Relaxed crystal structures

Pb2ZrTiO6 (R3m), relaxed in r2SCANh:
{"group": "R3m", "cell": {"a": 5.72, "c": 14.203}, "sites": [["Pb", "3a", 0, 0, 0], ["Pb", "3a", 0, 0, 0.4975], ["Zr", "3a", 0, 0, 0.7296], ["Ti", "3a", 0, 0, 0.2296], ["O", "9b", 0.1667, 0.8333, 0.2933], ["O", "9b", 0.1769, 0.8231, 0.7985]]}

ZrTi3O8 (P2), relaxed in r2SCANh:
{"group": "P2", "cell": {"a": 4.657, "b": 5.542, "c": 4.965, "beta": 88.76}, "sites": [["Zr", "1a", 0, 0.175, 0], ["Ti", "1b", 0, 0.8018, 0.5], ["Ti", "1c", 0.5, 0.6655, 0], ["Ti", "1d", 0.5, 0.3133, 0.5], ["O", "2e", 0.2927, 0.3842, 0.1823], ["O", "2e", 0.2346, 0.1002, 0.6517], ["O", "2e", 0.7397, 0.6056, 0.3207], ["O", "2e", 0.7702, 0.8666, 0.8281]]}

Ca2Pb2ZrTi3O12 (P1), relaxed in r2SCANh:
{"group": "P1", "cell": {"a": 5.545, "b": 5.555, "c": 7.961, "alpha": 90.44, "beta": 90.09, "gamma": 90.19}, "sites": [["Ca", "1a", 0, 0.039, 0.262], ["Ca", "1a", 0.0007, 1.0019, 0.7327], ["Pb", "1a", 0.4999, 0.5177, 0.7488], ["Pb", "1a", 0.5147, 0.5391, 0.2589], ["Zr", "1a", 0.0095, 0.5097, 0.0125], ["Ti", "1a", 0.5103, 0.0111, -0.0002], ["Ti", "1a", 0.0029, 0.5185, 0.5101], ["Ti", "1a", 0.497, 0.0223, 0.5039], ["O", "1a", 0.0648, 0.4675, 0.2787], ["O", "1a", 0.9788, 0.548, 0.76], ["O", "1a", 0.5763, -0.0186, 0.7748], ["O", "1a", 0.4475, 1.0186, 0.2793], ["O", "1a", 0.7219, 0.2739, 0.0474], ["O", "1a", 0.3194, 0.7143, 1.0152], ["O", "1a", 0.2196, 0.1901, 0.9794], ["O", "1a", 0.7939, 0.7973, 0.0673], ["O", "1a", 0.7658, 0.2611, 0.5125], ["O", "1a", 0.2842, 0.7466, 0.5413], ["O", "1a", 0.2546, 0.2379, 0.5591], ["O", "1a", 0.7982, 0.78, 0.4835]]}

CaPbZrTiO6 (P21), relaxed in r2SCANh:
{"group": "P2_1", "cell": {"a": 5.561, "b": 8.236, "c": 5.602, "beta": 90.54}, "sites": [["Ca", "2a", 0.0137, 0, 0.4902], ["Pb", "2a", 0.4898, 0.4845, 0.0175], ["Zr", "2a", 0.0022, 0.7219, 0.9969], ["Ti", "2a", 0.4986, 0.7338, 0.4949], ["O", "2a", 0.0324, 0.9621, 0.0675], ["O", "2a", 0.2023, 0.2532, 0.3135], ["O", "2a", 0.2378, 0.6596, 0.2788], ["O", "2a", 0.2789, 0.1851, 0.7731], ["O", "2a", 0.2983, 0.6942, 0.7662], ["O", "2a", 0.4409, 0.9444, 0.4625]]}

PbZrO3 (Pbam), relaxed in r2SCANh:
{"group": "Pbam", "cell": {"a": 5.908, "b": 11.805, "c": 8.205}, "sites": [["Pb", "4g", 0.6915, 0.1245, 0], ["Pb", "4h", 0.7006, 0.1308, 0.5], ["Zr", "8i", 0.2392, 0.1236, 0.2496], ["O", "4g", 0.2771, 0.1547, 0], ["O", "4h", 0.3018, 0.0979, 0.5], ["O", "8i", 0.0333, 0.2619, 0.2788], ["O", "4f", 0, 0.5, 0.2041], ["O", "4e", 0, 0, 0.2319]]}

Bi2ZrTiO7 (P41), relaxed in r2SCANh:
{"group": "P4_1", "cell": {"a": 7.492, "c": 10.913}, "sites": [["Bi", "4a", 0.9588, 0.7463, 0.022], ["Bi", "4a", 0.47, 0.6992, 0.9726], ["Zr", "4a", 0.0034, 0.2489, -0.0146], ["Ti", "4a", 0.497, 0.2299, -0.0085], ["O", "4a", 0.2406, 0.7274, 0.1503], ["O", "4a", 0.9516, 0.0283, 0.0991], ["O", "4a", 0.5356, 0.4608, 0.0978], ["O", "4a", 0.7387, 0.2425, 0.9139], ["O", "4a", 0.7359, 0.2597, 0.2958], ["O", "4a", 0.9274, 0.4437, 0.1088], ["O", "4a", 0.5547, 0.068, 0.1051]]}

Bi2ZrTiO7 (P41), relaxed in HSEsol:
{"group": "P4_1", "cell": {"a": 7.445, "c": 10.621}, "sites": [["Bi", "4a", 0.962, 0.7503, 0.022], ["Bi", "4a", 0.4703, 0.7126, 0.9792], ["Zr", "4a", 0.0043, 0.2502, -0.01], ["Ti", "4a", 0.4974, 0.2431, -0.0032], ["O", "4a", 0.2222, 0.7232, 0.1384], ["O", "4a", 0.9579, 0.0231, 0.1048], ["O", "4a", 0.5366, 0.4598, 0.117], ["O", "4a", 0.7387, 0.2442, 0.9167], ["O", "4a", 0.7303, 0.2574, 0.3158], ["O", "4a", 0.9179, 0.4319, 0.1187], ["O", "4a", 0.5599, 0.0746, 0.111]]}

PbBiZrNbO7 (P41), relaxed in r2SCANh:
{"group": "P4_1", "cell": {"a": 7.605, "c": 10.98}, "sites": [["Bi", "4a", 0.9712, 0.7593, 0.02], ["Pb", "4a", 0.4828, 0.7723, 0.9884], ["Zr", "4a", -0.0027, 0.2511, 0.9865], ["Nb", "4a", 0.4968, 0.2503, -0.0059], ["O", "4a", 0.2084, 0.7433, 0.1518], ["O", "4a", 0.9465, 0.0355, 0.098], ["O", "4a", 0.5712, 0.43, 0.1008], ["O", "4a", 0.7407, 0.2389, 0.9098], ["O", "4a", 0.7451, 0.2563, 0.2893], ["O", "4a", 0.9417, 0.4458, 0.1093], ["O", "4a", 0.5558, 0.0576, 0.1]]}

Bi8Zr3Ti5O28 (P1), relaxed in r2SCANh:
{"group": "P1", "cell": {"a": 7.514, "b": 7.507, "c": 10.622, "alpha": 89.34, "beta": 89.27, "gamma": 88.04}, "sites": [["Bi", "1a", 0.959, 0.746, 0.022], ["Bi", "1a", 0.2713, 0.9174, 0.2797], ["Bi", "1a", -0.0578, 0.177, 0.4838], ["Bi", "1a", 0.6946, -0.0967, 0.7299], ["Bi", "1a", 0.4572, 0.6344, 0.9923], ["Bi", "1a", 0.1793, 0.4156, 0.2402], ["Bi", "1a", 0.4479, 0.2475, 0.528], ["Bi", "1a", 0.7777, 0.3953, 0.7898], ["Zr", "1a", 0.7271, -0.0498, 0.2618], ["Zr", "1a", 0.9872, 0.6866, 0.5125], ["Zr", "1a", 0.2241, 0.9472, 0.7607], ["Ti", "1a", -0.0012, 0.1913, 1.0176], ["Ti", "1a", 0.488, 0.1754, 1.004], ["Ti", "1a", 0.7171, 0.45, 0.2533], ["Ti", "1a", 0.4844, 0.6881, 0.5083], ["Ti", "1a", 0.2279, 0.448, 0.7633], ["O", "1a", 0.1891, 0.6671, 0.1232], ["O", "1a", 0.1973, 0.159, 0.3736], ["O", "1a", 0.6834, 0.1578, 0.6209], ["O", "1a", 0.7028, 0.6415, 0.8732], ["O", "1a", 0.9284, -0.0074, 0.1289], ["O", "1a", 0.9255, 0.9101, 0.3968], ["O", "1a", 0.0207, 0.9008, 0.6443], ["O", "1a", 0.0498, -0.0039, 0.9069], ["O", "1a", 0.5459, 0.4068, 0.1394], ["O", "1a", 0.5648, 0.5122, 0.3958], ["O", "1a", 0.4117, 0.5, 0.6274], ["O", "1a", 0.4189, 0.3876, 0.8959], ["O", "1a", 0.7342, 0.2133, 0.9519], ["O", "1a", 0.7574, 0.6894, 0.1931], ["O", "1a", 0.2433, 0.7132, 0.4401], ["O", "1a", 0.2606, 0.2057, 0.691], ["O", "1a", 0.742, 0.2077, 0.3356], ["O", "1a", 0.7233, 0.7068, 0.5791], ["O", "1a", 0.2457, 0.681, 0.837], ["O", "1a", 0.23, 0.2115, 0.0777], ["O", "1a", 0.9314, 0.37, 0.1467], ["O", "1a", 0.5206, 0.8858, 0.3843], ["O", "1a", 0.0397, 0.5098, 0.6578], ["O", "1a", 0.4426, 0.0056, 0.8908], ["O", "1a", 0.5235, 0.024, 0.1444], ["O", "1a", 0.9506, 0.4861, 0.3847], ["O", "1a", 0.4358, 0.8717, 0.6422], ["O", "1a", 0.0366, 0.3676, 0.8814]]}

Bi2ZrTiO7 (P1), relaxed in r2SCANh:
{"group": "P1", "cell": {"a": 7.578, "b": 7.577, "c": 10.68, "alpha": 90.2, "beta": 90.36, "gamma": 90.11}, "sites": [["Bi", "1a", 0.959, 0.746, 0.022], ["Bi", "1a", 0.211, 0.9186, 0.3053], ["Bi", "1a", -0.008, 0.2123, 0.5584], ["Bi", "1a", 0.6568, -0.0572, 0.7663], ["Bi", "1a", 0.4887, 0.6565, 1.0543], ["Bi", "1a", 0.1514, 0.4399, 0.2649], ["Bi", "1a", 0.4554, 0.2603, 0.521], ["Bi", "1a", 0.6758, 0.426, 0.7947], ["Zr", "1a", 0.717, -0.0473, 0.2684], ["Zr", "1a", 0.9699, 0.7003, 0.5213], ["Zr", "1a", 0.2183, 0.9438, 0.7657], ["Zr", "1a", -0.0255, 0.2037, 1.0086], ["Ti", "1a", 0.4652, 0.1883, 1.0249], ["Ti", "1a", 0.7124, 0.4362, 0.2732], ["Ti", "1a", 0.4891, 0.7021, 0.5132], ["Ti", "1a", 0.2186, 0.4597, 0.7698], ["O", "1a", 0.1663, 0.7052, 0.1726], ["O", "1a", 0.1781, 0.2126, 0.4154], ["O", "1a", 0.6527, 0.1947, 0.6681], ["O", "1a", 0.6849, 0.6964, 0.9194], ["O", "1a", 0.9105, -0.0151, 0.1266], ["O", "1a", 0.9376, 0.8951, 0.3775], ["O", "1a", 0.0248, 0.9171, 0.6318], ["O", "1a", 0.0297, -0.0217, 0.9004], ["O", "1a", 0.5471, 0.3933, 0.1313], ["O", "1a", 0.5458, 0.5046, 0.397], ["O", "1a", 0.4202, 0.4958, 0.6313], ["O", "1a", 0.422, 0.4036, 0.8826], ["O", "1a", 0.7161, 0.2208, 0.9365], ["O", "1a", 0.7078, 0.69, 0.1864], ["O", "1a", 0.2325, 0.7112, 0.4438], ["O", "1a", 0.2299, 0.2009, 0.6763], ["O", "1a", 0.7096, 0.2094, 0.3282], ["O", "1a", 0.7162, 0.7067, 0.5805], ["O", "1a", 0.2099, 0.6856, 0.8238], ["O", "1a", 0.2356, 0.2182, 0.0744], ["O", "1a", 0.9228, 0.3822, 0.1518], ["O", "1a", 0.5241, 0.8768, 0.3908], ["O", "1a", 0.0486, 0.492, 0.6286], ["O", "1a", 0.43, 0.0228, 0.8814], ["O", "1a", 0.5273, 0.011, 0.1295], ["O", "1a", 0.9195, 0.5094, 0.3766], ["O", "1a", 0.4311, 0.8687, 0.6502], ["O", "1a", 0.041, 0.3697, 0.8673]]}

Bi8Zr3Ti5O28 (P1), relaxed in HSE06:
{"group": "P1", "cell": {"a": 7.532, "b": 7.532, "c": 10.673, "alpha": 90.19, "beta": 90.46, "gamma": 90.32}, "sites": [["Bi", "1a", 0.959, 0.746, 0.022], ["Bi", "1a", 0.1957, 0.9121, 0.3213], ["Bi", "1a", 0.9737, 0.2401, 0.5637], ["Bi", "1a", 0.6467, 0.9485, 0.7821], ["Bi", "1a", 0.478, 0.6548, 0.0678], ["Bi", "1a", 0.1409, 0.4519, 0.2861], ["Bi", "1a", 0.4495, 0.2571, 0.5257], ["Bi", "1a", 0.6609, 0.4252, 0.8066], ["Zr", "1a", 0.7033, 0.9395, 0.2803], ["Zr", "1a", 0.2033, 0.9401, 0.7684], ["Zr", "1a", 0.9607, 0.2016, 0.0231], ["Ti", "1a", 0.955, 0.7013, 0.531], ["Ti", "1a", 0.4516, 0.1788, 0.0368], ["Ti", "1a", 0.7014, 0.4257, 0.2823], ["Ti", "1a", 0.4794, 0.6939, 0.5251], ["Ti", "1a", 0.2022, 0.4571, 0.7847], ["O", "1a", 0.168, 0.7138, 0.1811], ["O", "1a", 0.1766, 0.2306, 0.4312], ["O", "1a", 0.654, 0.1976, 0.6808], ["O", "1a", 0.6825, 0.7007, 0.9373], ["O", "1a", 0.8941, 0.978, 0.1364], ["O", "1a", 0.9186, 0.8731, 0.3906], ["O", "1a", 0.0177, 0.8853, 0.6337], ["O", "1a", 0.0112, 0.9796, 0.9041], ["O", "1a", 0.5347, 0.381, 0.1414], ["O", "1a", 0.524, 0.4902, 0.4079], ["O", "1a", 0.4084, 0.4907, 0.6426], ["O", "1a", 0.4049, 0.3987, 0.8924], ["O", "1a", 0.7009, 0.2111, 0.944], ["O", "1a", 0.6856, 0.6772, 0.2074], ["O", "1a", 0.206, 0.6906, 0.4494], ["O", "1a", 0.196, 0.2012, 0.6936], ["O", "1a", 0.6923, 0.1979, 0.3421], ["O", "1a", 0.7131, 0.6973, 0.575], ["O", "1a", 0.1961, 0.6848, 0.8389], ["O", "1a", 0.2216, 0.205, 0.0809], ["O", "1a", 0.9077, 0.3772, 0.1668], ["O", "1a", 0.499, 0.868, 0.3996], ["O", "1a", 0.0276, 0.5043, 0.6376], ["O", "1a", 0.4149, 0.017, 0.8886], ["O", "1a", 0.5123, -0.0041, 0.1387], ["O", "1a", 0.9039, 0.4965, 0.3957], ["O", "1a", 0.4219, 0.8643, 0.6582], ["O", "1a", 0.0212, 0.3793, 0.8843]]}
